Relaxed point defects in HfW2O8 (P213)

Each is one defect in a periodic cell, named by the atoms that it adds and removes. Nearby atoms may have rearranged, and its site needn't be the most stable one. Unless it was free, the lattice is the bulk crystal's, which may come from another functional.

Cr in place of one Hf atom (CrHf7O64W16, charge +2), loosely relaxed in r2SCAN:
88
Lattice="9.1712 9.1712 0 9.1712 0 -9.1712 0 9.1712 -9.1712" pbc="T T T"
O 16.563 16.675 -17.982
O 14.061 15.383 -16.624
O 12.008 13.188 -16.501
Cr 11.379 11.378 -16.135
Hf 15.972 16.03 -16.079
O 10.991 9.759 -15.661
O 13.193 11.012 -15.507
O 15.417 17.99 -15.543
O 8.73 7.413 -15.402
W 10.086 8.329 -14.67
O 11.013 12.009 -14.321
O 15.556 15.494 -14.179
O 13.606 13.605 -13.908
O 9.225 9.548 -13.809
O 15.388 10.888 -13.452
O 6.358 10.828 -13.43
O 10.875 7.459 -13.31
W 14.597 14.598 -12.918
W 10.58 12.344 -12.587
O 8.846 11.993 -12.237
O 17.991 11.972 -12.098
O 10.889 14.061 -12.125
O 10.828 4.913 -11.982
O 15.494 13.337 -11.959
O 13.335 15.556 -12.022
O 11.546 11.338 -11.556
O 6.801 6.806 -11.539
Hf 16.03 11.437 -11.543
Hf 6.967 11.459 -11.504
Hf 11.436 15.972 -11.484
Hf 11.458 6.839 -11.377
O 7.567 9.52 -11.027
O 2.944 8.73 -10.932
O 12.017 8.719 -10.885
O 16.675 9.535 -10.949
O 5.033 10.875 -10.885
O 14.18 10.975 -10.863
O 9.518 7.315 -10.777
O 9.533 16.565 -10.84
W 7.805 7.806 -10.538
W 12.902 10.032 -9.969
W 3.673 10.087 -10.015
O 7.416 2.946 -9.614
O 7.457 12.017 -9.624
O 11.994 6.107 -9.497
O 11.971 15.418 -9.523
O 9.416 13.878 -9.255
O 9.556 4.53 -9.106
O 13.878 9.088 -8.926
O 7.316 7.568 -8.823
O 4.532 9.228 -8.793
O 11.926 11 -8.774
O 2.675 10.986 -8.583
W 8.329 3.672 -8.253
W 8.374 12.901 -8.311
W 12.344 5.753 -7.764
W 3.18 6.023 -7.791
O 7.458 5.033 -7.469
O 4.912 6.36 -7.514
O 9.759 2.672 -7.351
O 7.477 14.179 -7.371
O 9.569 11.926 -7.344
O 11.981 13.512 -7.299
O 6.788 11.545 -7.002
O 7.176 2.329 -6.94
Hf 6.839 6.967 -6.885
O 11.341 6.787 -6.797
O 2.231 7.175 -6.841
Hf 11.502 11.503 -6.84
O 11 9.568 -6.416
O 13.512 11.043 -6.364
O 8.72 7.455 -6.325
O 6.109 8.846 -6.35
W 6.022 1.38 -5.991
W 5.755 10.579 -5.998
W 10.031 8.375 -5.44
O 6.404 6.278 -5.028
O 11.044 11.981 -4.831
O 4.434 4.432 -4.738
O 9.086 9.417 -4.465
O 10.972 7.478 -4.163
W 5.422 5.422 -3.75
W 1.381 3.181 -3.149
O 4.143 6.404 -2.894
O 6.279 4.145 -2.767
O 6.803 6.808 -2.37
O 2.329 2.229 -1.996
W 7.807 7.809 -1.365

Cr in place of one Hf atom (CrHf7O64W16, charge -1, atomic moments summing to 2.7 μB), loosely relaxed in r2SCAN:
88
Lattice="9.1712 9.1712 0 9.1712 0 -9.1712 0 9.1712 -9.1712" pbc="T T T"
O 16.528 16.655 -18.011
O 14.106 15.47 -16.657
O 12.091 13.311 -16.585
Hf 16.031 16.068 -16.06
Cr 11.477 11.477 -16.038
O 10.902 9.672 -15.58
O 8.744 7.461 -15.53
O 15.39 17.987 -15.529
O 13.306 10.93 -15.423
W 10.013 8.439 -14.627
O 10.931 12.091 -14.205
O 15.582 15.504 -14.158
O 13.626 13.62 -13.891
O 8.996 9.416 -13.642
O 6.296 10.838 -13.385
O 15.464 10.854 -13.406
O 10.96 7.541 -13.332
W 14.614 14.611 -12.902
W 10.527 12.385 -12.499
O 8.792 12.005 -12.149
O 17.989 11.985 -12.124
O 10.839 4.958 -12.047
O 10.855 14.108 -12.048
O 13.356 15.579 -12.01
O 15.508 13.356 -11.933
O 6.813 6.814 -11.528
Hf 11.452 6.878 -11.467
Hf 6.878 11.45 -11.466
O 11.528 11.366 -11.49
Hf 16.069 11.453 -11.484
Hf 11.455 16.031 -11.447
O 12.04 8.755 -10.956
O 16.656 9.503 -10.987
O 2.812 8.745 -10.881
O 7.53 9.535 -10.949
O 14.172 11.029 -10.881
O 9.504 16.527 -10.859
O 9.537 7.395 -10.815
O 5.013 10.956 -10.8
W 7.819 7.817 -10.526
W 12.888 10.066 -10.023
W 3.716 10.013 -9.902
O 7.464 2.812 -9.598
O 12.006 6.196 -9.553
O 7.388 12.037 -9.588
O 11.984 15.391 -9.526
O 9.416 4.701 -9.347
O 9.355 13.87 -9.228
O 13.87 9.114 -8.986
O 4.697 8.994 -8.925
O 7.396 7.53 -8.807
O 11.891 10.974 -8.801
O 2.766 10.906 -8.669
W 8.439 3.717 -8.33
W 8.318 12.887 -8.277
W 12.385 5.846 -7.817
W 3.218 5.952 -7.798
O 4.956 6.296 -7.504
O 9.673 2.767 -7.438
O 7.538 5.012 -7.386
O 9.542 11.892 -7.368
O 12.026 13.419 -7.358
O 7.456 14.17 -7.316
O 6.851 11.525 -6.976
O 6.998 2.361 -6.927
Hf 6.876 6.877 -6.893
Hf 11.472 11.472 -6.871
O 11.364 6.854 -6.817
O 2.245 6.999 -6.809
O 10.97 9.543 -6.453
O 8.753 7.386 -6.303
O 6.191 8.79 -6.336
O 13.418 10.984 -6.316
W 5.951 1.372 -5.953
W 5.841 10.525 -5.957
W 10.065 8.319 -5.455
O 6.416 6.268 -5.01
O 10.987 12.025 -4.922
O 4.425 4.423 -4.746
O 9.113 9.355 -4.47
O 11.028 7.459 -4.173
W 5.417 5.416 -3.756
W 1.375 3.219 -3.219
O 4.164 6.416 -2.903
O 6.27 4.162 -2.755
O 6.784 6.784 -2.388
O 2.363 2.246 -2.17
W 7.789 7.788 -1.384

Cr in place of one Hf atom (CrHf7O64W16, charge +1, atomic moments summing to 2.7 μB), loosely relaxed in r2SCAN:
88
Lattice="9.1712 9.1712 0 9.1712 0 -9.1712 0 9.1712 -9.1712" pbc="T T T"
O 16.533 16.678 -18.002
O 14.091 15.433 -16.657
O 12.064 13.22 -16.498
Cr 11.566 11.421 -16.056
Hf 16.023 16.045 -16.073
O 10.933 9.77 -15.585
O 8.75 7.467 -15.491
O 15.409 18.001 -15.526
O 13.329 10.955 -15.447
W 10.046 8.416 -14.641
O 10.953 12.071 -14.297
O 15.559 15.513 -14.18
O 13.6 13.641 -13.908
O 9.056 9.452 -13.698
O 15.494 10.885 -13.457
O 6.306 10.814 -13.398
O 10.92 7.528 -13.312
W 14.594 14.623 -12.915
W 10.54 12.38 -12.565
O 8.801 12.019 -12.233
O 10.873 14.088 -12.088
O 10.827 4.925 -12
O 17.995 11.962 -12.041
O 15.49 13.347 -11.97
O 13.333 15.581 -12.016
Hf 16.021 11.438 -11.557
O 6.79 6.811 -11.541
O 11.495 11.341 -11.548
Hf 6.931 11.457 -11.47
Hf 11.437 16.021 -11.456
Hf 11.449 6.85 -11.43
O 7.566 9.527 -10.989
O 16.657 9.531 -10.967
O 12 8.714 -10.862
O 2.836 8.76 -10.893
O 14.148 10.958 -10.936
O 9.495 16.544 -10.859
O 9.509 7.297 -10.786
O 5.038 10.921 -10.808
W 7.804 7.804 -10.536
W 12.894 10.041 -9.984
W 3.712 10.032 -9.932
O 7.237 2.895 -9.588
O 7.477 12.041 -9.622
O 11.984 6.101 -9.509
O 11.961 15.427 -9.511
O 9.466 4.414 -9.171
O 9.429 13.902 -9.244
O 4.658 9.019 -8.923
O 13.897 9.122 -8.942
O 7.354 7.533 -8.821
O 11.94 11.016 -8.777
O 2.755 10.933 -8.608
W 8.184 3.615 -8.256
W 8.389 12.916 -8.306
W 12.379 5.781 -7.783
W 3.18 6.018 -7.778
O 9.693 2.7 -7.54
O 7.399 5.019 -7.473
O 4.916 6.355 -7.491
O 9.587 11.934 -7.354
O 7.49 14.188 -7.358
O 11.988 13.498 -7.295
O 6.875 11.551 -7.028
O 7.206 2.339 -6.891
Hf 6.838 6.955 -6.884
O 11.368 6.804 -6.81
O 2.229 7.129 -6.811
Hf 11.501 11.504 -6.841
O 6.193 8.831 -6.363
O 10.999 9.565 -6.427
O 13.525 11.042 -6.367
O 8.741 7.411 -6.333
W 6.019 1.379 -5.962
W 5.874 10.567 -6.001
W 10.036 8.359 -5.454
O 6.413 6.272 -5.026
O 11.023 11.976 -4.851
O 4.443 4.423 -4.742
O 9.068 9.4 -4.497
O 10.974 7.484 -4.166
W 5.424 5.42 -3.75
W 1.384 3.183 -3.157
O 4.144 6.399 -2.898
O 6.277 4.149 -2.765
O 6.77 6.804 -2.385
O 2.374 2.244 -2.066
W 7.78 7.806 -1.382

Cr in place of one Hf atom (CrHf15O128W32, atomic moments summing to 1.8 μB), loosely relaxed in r2SCAN:
176
Lattice="9.1712 -9.1712 -9.1712 9.1712 9.1712 -9.1712 9.1712 -9.1712 9.1712" pbc="T T T"
O 17.946 -1.699 -15.501
O 15.59 -2.871 -14.173
O 15.523 1.662 -13.412
W 14.596 -3.748 -12.921
O 19.979 -4.214 -12.028
O 13.332 -2.789 -12.032
O 15.454 -5.02 -11.945
O 15.958 -2.375 -11.544
Hf 20.609 -2.294 -11.483
O 20.689 -6.931 -11.376
Hf 11.455 -2.324 -11.403
O 11.546 2.221 -11.38
O 11.522 -6.943 -11.308
O 16.697 0.348 -10.971
O 23.344 -7.368 -10.871
O 12.047 -0.44 -10.932
O 14.215 1.788 -10.918
O 14.138 -7.359 -10.797
O 18.683 -1.798 -10.849
W 16.968 -1.373 -10.541
W 12.958 0.845 -10.007
W 12.84 -8.277 -9.915
O 16.534 -6.327 -9.591
O 11.987 -3.022 -9.491
O 21.143 -2.905 -9.549
O 11.972 6.253 -9.525
O 9.45 -4.51 -9.272
O 18.494 -4.465 -9.312
O 13.951 -0.134 -9.008
O 13.798 -9.265 -8.887
O 16.545 -1.675 -8.823
O 21.084 -7.478 -8.75
O 12.019 1.77 -8.748
O 11.853 -7.388 -8.635
W 8.44 -5.491 -8.287
W 17.489 -5.443 -8.319
W 12.355 -3.37 -7.764
W 21.562 -3.225 -7.831
O 14.073 -2.921 -7.46
O 9.593 2.743 -7.482
O 9.672 -6.47 -7.388
O 18.731 -6.418 -7.417
O 21.227 -4.942 -7.428
O 16.623 -4.165 -7.357
O 7.474 5.005 -7.364
O 12.029 -5.093 -7.334
O 7.544 -4.199 -7.347
O 12.021 4.286 -7.343
O 6.99 -6.816 -6.954
O 16.032 -6.78 -6.981
Hf 25.227 -11.452 -6.887
Hf 16.016 -11.405 -6.881
Cr 11.471 -6.887 -6.894
Hf 20.642 -6.868 -6.86
Hf 15.998 -2.284 -6.9
Hf 11.483 2.313 -6.867
O 6.963 2.355 -6.926
O 20.565 -11.386 -6.79
O 11.387 -11.28 -6.826
O 11.363 -2.334 -6.781
O 15.342 -9.5 -6.363
O 24.582 -9.531 -6.369
O 10.964 -8.602 -6.437
O 15.411 -0.351 -6.36
O 10.929 0.398 -6.419
O 17.905 -10.944 -6.294
O 20.089 -8.751 -6.334
O 13.292 -7.356 -6.309
O 22.588 -7.365 -6.29
O 8.753 -1.789 -6.32
O 17.906 -1.818 -6.329
O 13.409 1.802 -6.235
W 14.999 -7.769 -5.984
W 24.298 -7.804 -5.965
W 15.128 1.375 -5.938
W 10.067 -9.907 -5.49
W 19.165 -0.842 -5.453
W 19.183 -10.012 -5.385
W 10.017 -0.83 -5.435
O 11.002 -6.297 -5.1
O 15.556 -12.041 -5.008
O 6.391 -2.88 -5.012
O 15.561 -2.844 -4.999
O 20.13 -6.24 -4.93
O 10.91 2.886 -4.937
O 13.609 -4.729 -4.736
O 22.749 -4.728 -4.723
O 13.615 4.409 -4.724
O 9.095 -8.88 -4.513
O 9.029 0.182 -4.46
O 18.165 0.151 -4.474
O 18.204 -9.019 -4.384
O 15.441 -7.463 -4.26
O 10.981 -10.808 -4.2
O 10.981 -1.705 -4.165
O 6.305 1.633 -4.211
O 15.539 1.672 -4.216
O 20.139 -10.913 -4.128
W 14.596 -12.926 -3.74
W 5.416 -3.743 -3.745
W 14.601 -3.741 -3.743
W 10.576 -5.98 -3.378
W 19.714 -5.94 -3.211
W 10.502 3.223 -3.222
O 8.847 -6.352 -3.029
O 13.324 -11.95 -2.882
O 17.991 -6.36 -2.923
O 10.882 -4.263 -2.925
O 4.167 -2.75 -2.861
O 8.783 2.807 -2.907
O 15.48 -14.175 -2.75
O 20.004 -13.409 -2.83
O 6.308 -5.01 -2.791
O 15.497 -5 -2.787
O 20.015 -4.215 -2.802
O 13.341 -2.784 -2.847
O 15.959 -11.541 -2.38
O 6.799 -2.388 -2.37
O 15.966 -2.379 -2.365
Hf 16.064 -16.061 -2.275
O 11.55 -6.984 -2.343
Hf 6.942 -6.884 -2.331
Hf 16.054 -6.902 -2.343
Hf 11.443 -2.339 -2.287
Hf 20.622 -2.283 -2.286
Hf 6.855 2.263 -2.295
O 12.019 -9.59 -1.805
O 16.663 -8.822 -1.791
O 12.019 -0.433 -1.82
O 7.492 0.339 -1.796
O 16.663 0.342 -1.784
O 18.689 -10.968 -1.653
O 14.171 -7.355 -1.719
O 9.521 -1.795 -1.678
O 18.691 -1.778 -1.678
O 2.823 -0.389 -1.716
W 16.966 -10.541 -1.372
W 7.802 -1.377 -1.371
W 16.972 -1.373 -1.367
W 12.899 -8.318 -0.847
W 12.894 0.826 -0.842
O 16.641 -15.528 -0.401
O 7.41 -6.298 -0.441
O 16.518 -6.324 -0.431
O 11.982 -2.927 -0.352
O 18.484 -4.463 -0.176
O 9.32 -4.376 -0.13
O 13.876 -0.174 0.15
O 13.876 -9.305 0.163
O 16.545 -10.846 0.343
O 11.92 -7.406 0.385
O 16.57 -1.675 0.355
O 7.376 -1.649 0.351
W 8.33 -5.385 0.844
W 17.496 -5.448 0.826
W 3.194 -3.183 1.375
W 12.402 -3.213 1.373
O 14.125 -12.028 1.644
O 4.922 -2.814 1.668
O 14.125 -2.802 1.674
O 9.595 -6.326 1.756
O 12.107 -4.932 1.793
O 7.417 -4.134 1.792
O 6.96 -6.792 2.225
Hf 16.055 -11.501 2.266
Hf 11.476 -6.861 2.303
O 11.405 -11.389 2.363
O 10.863 -8.753 2.735
O 15.438 -9.555 2.804
O 13.403 -7.433 2.879
W 15.118 -7.84 3.222
O 10.996 -6.313 4.267
O 13.606 -4.726 4.417
O 10.97 -10.866 5.004
W 10.544 -5.968 5.969
O 8.817 -6.368 6.233

One interstitial H atom (HHf8O64W16, charge -1), loosely relaxed in r2SCAN:
89
Lattice="9.1712 9.1712 0 9.1712 0 -9.1712 0 9.1712 -9.1712" pbc="T T T"
O 16.534 16.666 -17.981
O 14.174 15.474 -16.668
O 12.072 13.516 -16.59
Hf 11.49 11.579 -16.034
Hf 16.055 16.049 -16.03
O 8.776 7.447 -15.544
O 10.911 9.699 -15.513
O 13.419 11.013 -15.457
O 15.413 17.973 -15.509
W 10.043 8.368 -14.62
O 10.932 12.143 -14.109
O 15.632 15.427 -14.142
O 13.594 13.635 -13.917
O 10.988 7.349 -13.457
O 9.064 9.286 -13.546
O 6.433 10.764 -13.325
O 15.425 10.785 -13.332
W 14.605 14.572 -12.894
W 10.579 12.389 -12.364
O 10.706 4.895 -11.977
O 8.886 11.913 -11.983
O 17.859 11.918 -12.031
O 10.864 14.12 -11.963
O 13.375 15.601 -12.042
O 15.348 13.263 -11.877
O 6.884 6.712 -11.528
Hf 11.516 6.822 -11.546
Hf 11.465 16.047 -11.472
Hf 15.871 11.346 -11.357
Hf 6.943 11.394 -11.412
O 11.653 11.404 -11.429
O 12.301 8.597 -11.256
O 9.609 7.398 -10.883
O 2.836 8.761 -10.949
O 7.505 9.455 -10.932
O 16.711 9.467 -10.943
O 4.998 10.996 -10.902
O 9.53 16.504 -10.839
O 14.144 10.691 -10.686
W 7.885 7.745 -10.544
W 3.714 10.059 -10.015
W 12.647 9.826 -9.866
H 10.937 9.718 -9.788
O 12.015 6.193 -9.617
O 12.033 15.384 -9.562
O 7.287 2.815 -9.514
O 7.339 11.948 -9.497
O 9.206 4.746 -9.358
O 9.291 13.855 -9.383
O 4.695 9.069 -9.009
O 7.469 7.457 -8.823
O 13.138 8.643 -8.703
O 2.779 10.967 -8.745
O 12.252 11.202 -8.641
W 8.279 3.748 -8.314
W 8.357 12.89 -8.312
W 12.43 6.048 -7.873
W 3.242 6.04 -7.815
O 4.967 6.42 -7.49
O 9.644 11.949 -7.461
O 9.586 2.824 -7.45
O 7.417 5.008 -7.327
O 7.53 14.183 -7.334
O 2.864 4.396 -7.216
O 6.94 2.365 -6.88
Hf 6.902 6.926 -6.884
O 11.411 7.027 -6.857
O 2.246 7.159 -6.934
O 7.011 11.578 -6.823
Hf 11.558 11.551 -6.84
O 8.796 7.414 -6.35
O 6.254 8.844 -6.37
O 10.929 9.646 -6.419
O 13.398 10.902 -6.079
W 5.958 1.345 -5.866
W 5.942 10.553 -5.909
W 10.064 8.375 -5.464
O 6.508 6.354 -4.978
O 4.814 4.23 -4.918
O 10.861 12.082 -4.894
O 9.062 9.349 -4.464
O 11.021 7.477 -4.191
W 5.568 5.309 -3.815
W 1.232 3.171 -3.178
O 4.147 6.096 -3.031
O 6.464 4.126 -2.761
O 6.768 6.763 -2.346
O 2.291 2.192 -2.182
W 7.808 7.752 -1.359

One interstitial H atom (HHf8O64W16, atomic moments summing to 0.9 μB), loosely relaxed in r2SCAN:
89
Lattice="9.1712 9.1712 0 9.1712 0 -9.1712 0 9.1712 -9.1712" pbc="T T T"
O 16.518 16.712 -18.01
O 14.112 15.537 -16.675
O 12.109 13.404 -16.588
Hf 16.037 16.073 -16.067
Hf 11.49 11.491 -16.041
O 10.923 9.6 -15.579
O 8.749 7.426 -15.497
O 15.425 18.004 -15.55
O 13.409 10.948 -15.428
W 10.021 8.358 -14.603
O 15.565 15.5 -14.175
O 10.95 12.104 -14.122
O 13.618 13.612 -13.912
O 9.051 9.366 -13.606
O 6.366 10.874 -13.447
O 15.549 10.885 -13.428
O 10.97 7.446 -13.347
W 14.599 14.614 -12.92
W 10.545 12.39 -12.397
O 8.825 11.98 -12.095
O 17.994 12.007 -12.134
O 10.845 4.948 -11.994
O 15.492 13.362 -11.952
O 10.838 14.111 -11.978
O 13.326 15.583 -12.047
O 6.777 6.824 -11.554
Hf 11.436 6.872 -11.456
Hf 6.881 11.459 -11.537
Hf 16.088 11.476 -11.488
Hf 11.451 16.042 -11.461
O 11.57 11.386 -11.414
O 2.786 8.77 -10.974
O 12.025 8.761 -11.003
O 7.492 9.545 -10.969
O 16.784 9.565 -10.973
O 4.992 10.972 -10.952
O 9.508 7.408 -10.862
O 14.213 10.95 -10.927
O 9.474 16.383 -10.76
W 7.791 7.826 -10.556
W 3.73 10.024 -10.044
W 12.933 10.004 -10.037
H 9.283 14.586 -9.705
O 7.389 2.891 -9.612
O 7.331 12.054 -9.648
O 11.97 6.285 -9.522
O 11.968 15.431 -9.536
O 9.332 4.775 -9.314
O 9.481 13.754 -9.237
O 4.729 9.015 -9.077
O 13.913 8.995 -9.05
O 7.386 7.524 -8.837
O 2.806 10.918 -8.763
O 11.978 10.897 -8.782
W 8.341 3.771 -8.335
W 8.183 12.771 -8.233
W 3.214 5.955 -7.814
W 12.392 5.96 -7.808
O 9.605 2.805 -7.455
O 4.931 6.392 -7.517
O 7.442 5.023 -7.367
O 9.606 11.896 -7.429
O 12.121 13.406 -7.401
O 7.527 14.247 -7.364
O 6.977 2.379 -7.008
O 6.94 11.613 -7.007
Hf 6.854 6.913 -6.914
Hf 11.463 11.485 -6.898
O 2.204 6.949 -6.805
O 11.387 6.932 -6.773
O 8.749 7.396 -6.358
O 6.262 8.858 -6.395
O 10.961 9.564 -6.396
O 13.423 10.969 -6.302
W 5.962 1.387 -5.998
W 5.965 10.571 -5.967
W 10.005 8.35 -5.452
O 6.378 6.356 -5.017
O 10.98 12.092 -4.951
O 4.442 4.443 -4.76
O 9.002 9.378 -4.508
O 10.908 7.458 -4.146
W 5.418 5.446 -3.767
W 1.379 3.23 -3.243
O 4.151 6.387 -2.868
O 6.333 4.203 -2.807
O 6.745 6.878 -2.385
O 2.363 2.222 -2.22
W 7.788 7.831 -1.374

One interstitial H atom (HHf16O128W32, charge +1), loosely relaxed in r2SCAN:
177
Lattice="9.1712 -9.1712 -9.1712 9.1712 9.1712 -9.1712 9.1712 -9.1712 9.1712" pbc="T T T"
O 20.547 -2.222 -15.966
O 17.922 -1.797 -15.48
O 15.55 -2.857 -14.172
O 15.533 1.664 -13.41
W 14.597 -3.757 -12.912
O 20.017 -4.226 -11.992
O 13.331 -2.802 -12.025
O 15.499 -5.016 -11.949
O 15.962 -2.36 -11.54
Hf 16.058 2.271 -11.527
O 20.718 -6.944 -11.37
Hf 20.617 -2.303 -11.447
O 11.554 2.219 -11.371
O 12.045 -0.418 -10.989
O 14.212 -7.424 -10.91
O 18.69 -1.77 -10.852
O 16.673 0.37 -10.938
O 14.188 1.829 -10.893
W 16.973 -1.357 -10.542
W 12.925 0.844 -10.021
O 16.541 -6.328 -9.582
O 11.952 -2.885 -9.507
O 21.134 -2.91 -9.515
O 11.977 6.254 -9.521
O 18.49 -4.44 -9.334
O 13.928 -0.143 -9.036
O 11.969 -7.431 -8.762
O 16.574 -1.664 -8.82
O 11.959 1.713 -8.751
O 21.153 -7.422 -8.75
W 17.506 -5.427 -8.334
W 8.334 3.739 -8.327
W 12.386 -3.203 -7.796
W 12.382 5.949 -7.8
O 9.59 -6.387 -7.465
O 18.765 -6.395 -7.451
O 14.11 -2.793 -7.502
O 12.087 -4.926 -7.402
O 21.245 -4.928 -7.379
O 7.44 -4.178 -7.369
O 16.617 -4.162 -7.37
O 9.599 2.766 -7.447
O 12.081 4.227 -7.397
O 7.45 4.996 -7.358
Hf 16.001 -11.402 -6.862
Hf 11.478 -6.856 -6.881
Hf 20.651 -6.859 -6.858
O 16.133 -6.779 -6.942
Hf 16.041 -2.288 -6.905
Hf 11.474 2.303 -6.87
O 6.979 2.37 -6.935
O 20.567 -11.386 -6.794
O 11.395 -2.215 -6.762
O 17.924 -10.984 -6.362
O 15.415 -9.51 -6.353
O 24.592 -9.526 -6.382
O 20.069 -8.752 -6.394
O 10.909 -8.746 -6.397
O 15.462 -0.31 -6.387
O 10.928 0.41 -6.377
O 13.407 -7.362 -6.253
O 22.581 -7.4 -6.271
O 8.756 -1.804 -6.347
O 17.924 -1.808 -6.32
O 13.452 1.79 -6.294
W 24.296 -7.81 -5.968
W 15.164 1.402 -5.994
W 15.12 -7.779 -5.944
W 5.979 1.355 -5.941
W 10.015 -9.999 -5.428
W 19.173 -10.018 -5.446
W 10.001 -0.844 -5.439
W 19.176 -0.837 -5.43
O 15.576 -12.04 -5.001
O 6.386 -2.86 -5.013
O 15.57 -2.839 -5.005
O 20.128 -6.271 -4.93
O 10.946 -6.248 -4.95
O 10.978 2.904 -4.937
O 22.8 -4.779 -4.743
O 13.617 -4.718 -4.733
O 13.614 4.434 -4.742
O 18.153 -9.037 -4.474
O 8.992 0.161 -4.479
O 18.171 0.162 -4.46
O 9.021 -9 -4.445
O 15.546 1.696 -4.28
O 10.981 -10.878 -4.163
O 20.127 -10.893 -4.168
O 15.522 -7.481 -4.227
O 6.387 1.641 -4.222
O 10.91 -1.739 -4.137
W 5.423 -3.757 -3.759
W 14.598 -12.923 -3.737
W 14.614 -3.732 -3.743
W 10.547 -5.967 -3.225
W 19.713 -5.962 -3.211
W 10.552 3.223 -3.223
O 13.335 -11.965 -2.851
O 8.824 -6.362 -2.907
O 17.997 -6.384 -2.902
O 4.148 -2.806 -2.879
O 13.343 -2.763 -2.856
O 8.832 2.814 -2.93
O 15.474 -14.19 -2.774
O 20.005 -13.405 -2.81
O 6.35 -4.984 -2.782
O 15.505 -4.999 -2.794
O 10.851 -4.254 -2.78
O 20 -4.239 -2.811
O 15.965 -11.556 -2.378
O 15.961 -2.386 -2.362
O 6.744 -2.307 -2.379
Hf 20.614 -11.476 -2.281
Hf 16.066 -6.893 -2.298
Hf 11.473 -2.313 -2.288
Hf 20.613 -2.316 -2.277
Hf 6.916 2.276 -2.306
Hf 16.062 2.264 -2.301
O 11.547 -6.981 -2.228
O 2.388 2.22 -2.219
O 12.04 -9.594 -1.795
O 16.658 -8.824 -1.787
O 2.854 -0.426 -1.803
O 11.93 -0.412 -1.784
O 16.669 0.34 -1.788
O 7.628 0.358 -1.763
O 14.168 1.754 -1.772
O 18.688 -10.944 -1.679
O 14.175 -7.359 -1.722
O 18.687 -1.79 -1.67
O 9.477 -2.034 -1.547
W 16.967 -10.544 -1.378
W 7.792 -1.376 -1.355
W 16.97 -1.378 -1.365
W 12.89 0.835 -0.857
W 12.92 -8.327 -0.832
W 3.753 0.825 -0.841
H 9.362 -3.616 -0.582
O 16.512 -15.504 -0.422
O 7.378 -6.278 -0.422
O 16.526 -6.315 -0.406
O 11.964 -2.938 -0.347
O 18.462 -13.612 -0.183
O 18.49 -4.442 -0.153
O 9.365 -4.456 -0.075
O 13.873 -0.186 0.112
O 13.91 -9.311 0.167
O 4.719 -0.173 0.168
O 16.557 -10.851 0.341
O 7.331 -1.679 0.345
O 11.953 -7.431 0.423
O 16.566 -1.674 0.356
W 17.49 -14.604 0.825
W 8.245 -5.517 0.945
W 12.38 -12.382 1.374
W 12.396 -3.224 1.374
O 14.104 -11.975 1.669
O 9.596 -6.401 1.71
O 4.933 -2.82 1.688
O 14.117 -2.82 1.664
O 12.087 -4.942 1.793
O 7.442 -4.164 1.795
O 16.132 -15.98 2.203
O 7.019 -6.734 2.157
Hf 16.031 -11.459 2.263
Hf 11.535 -6.879 2.332
Hf 16.043 -2.286 2.283
O 11.386 -11.372 2.384
O 15.45 -9.527 2.803
O 10.894 -8.745 2.773
O 13.42 -7.406 2.932
O 10.934 -6.26 4.23
O 13.614 -4.756 4.439
O 10.957 -10.888 5.013
W 10.538 -5.956 5.956
O 8.82 -6.377 6.268

Mn in place of one Hf atom (Hf7MnO64W16, charge +3, atomic moments summing to 2 μB), loosely relaxed in r2SCAN:
88
Lattice="9.1712 9.1712 0 9.1712 0 -9.1712 0 9.1712 -9.1712" pbc="T T T"
O 16.557 16.69 -18.008
O 14.032 15.43 -16.681
O 12.089 13.179 -16.523
Hf 15.915 16.038 -16.125
Mn 11.512 11.5 -15.987
O 11.001 9.726 -15.453
O 15.402 18.01 -15.547
O 8.71 7.43 -15.431
O 13.22 11.023 -15.409
W 10.19 8.281 -14.766
O 10.987 12.114 -14.293
O 15.529 15.521 -14.222
O 8.819 9.242 -13.962
O 13.614 13.612 -13.908
O 15.468 10.888 -13.468
O 6.298 10.807 -13.396
O 10.977 7.62 -13.299
W 14.607 14.616 -12.937
W 10.583 12.365 -12.551
O 8.855 11.918 -12.265
O 18.032 11.987 -12.062
O 10.819 4.951 -12.029
O 15.528 13.354 -11.991
O 10.861 14.068 -12.042
O 13.335 15.558 -12.031
O 6.814 6.831 -11.603
O 11.55 11.325 -11.558
Hf 16.034 11.452 -11.561
Hf 6.991 11.45 -11.486
Hf 11.439 15.976 -11.501
Hf 11.488 6.873 -11.387
O 2.976 8.749 -10.977
O 7.619 9.521 -11.03
O 16.683 9.558 -10.958
O 14.184 11.003 -10.895
O 9.529 7.278 -10.781
O 12.053 8.717 -10.833
O 5.077 10.806 -10.814
O 9.554 16.6 -10.833
W 7.817 7.797 -10.568
W 3.59 10.156 -10.078
W 12.937 10.056 -9.96
O 7.374 2.966 -9.604
O 7.482 12.029 -9.625
O 11.958 6.079 -9.526
O 11.984 15.426 -9.529
O 9.45 13.871 -9.237
O 9.699 4.257 -8.972
O 7.266 7.556 -8.871
O 13.948 9.156 -8.915
O 11.943 11.008 -8.767
O 4.279 9.322 -8.645
O 2.667 10.895 -8.558
W 8.381 12.916 -8.304
W 8.24 3.576 -8.174
W 12.325 5.752 -7.796
W 3.163 5.992 -7.806
O 7.483 5.064 -7.551
O 4.867 6.4 -7.489
O 9.734 2.658 -7.376
O 7.488 14.216 -7.388
O 9.565 11.939 -7.319
O 12.033 13.469 -7.344
O 6.788 11.578 -7.022
O 7.162 2.379 -6.898
Hf 6.831 6.99 -6.906
O 11.311 6.772 -6.833
O 2.105 7.056 -6.833
Hf 11.485 11.479 -6.846
O 8.705 7.471 -6.356
O 6.135 8.866 -6.387
O 10.998 9.56 -6.405
O 13.495 11.018 -6.331
W 5.999 1.378 -5.957
W 5.792 10.594 -6
W 10.014 8.364 -5.445
O 6.403 6.254 -5.066
O 11.038 11.997 -4.821
O 4.448 4.407 -4.724
O 9.079 9.404 -4.459
O 10.951 7.446 -4.182
W 5.445 5.411 -3.757
W 1.402 3.213 -3.146
O 4.163 6.38 -2.89
O 6.312 4.132 -2.78
O 6.835 6.821 -2.405
O 2.396 2.282 -1.971
W 7.82 7.829 -1.385
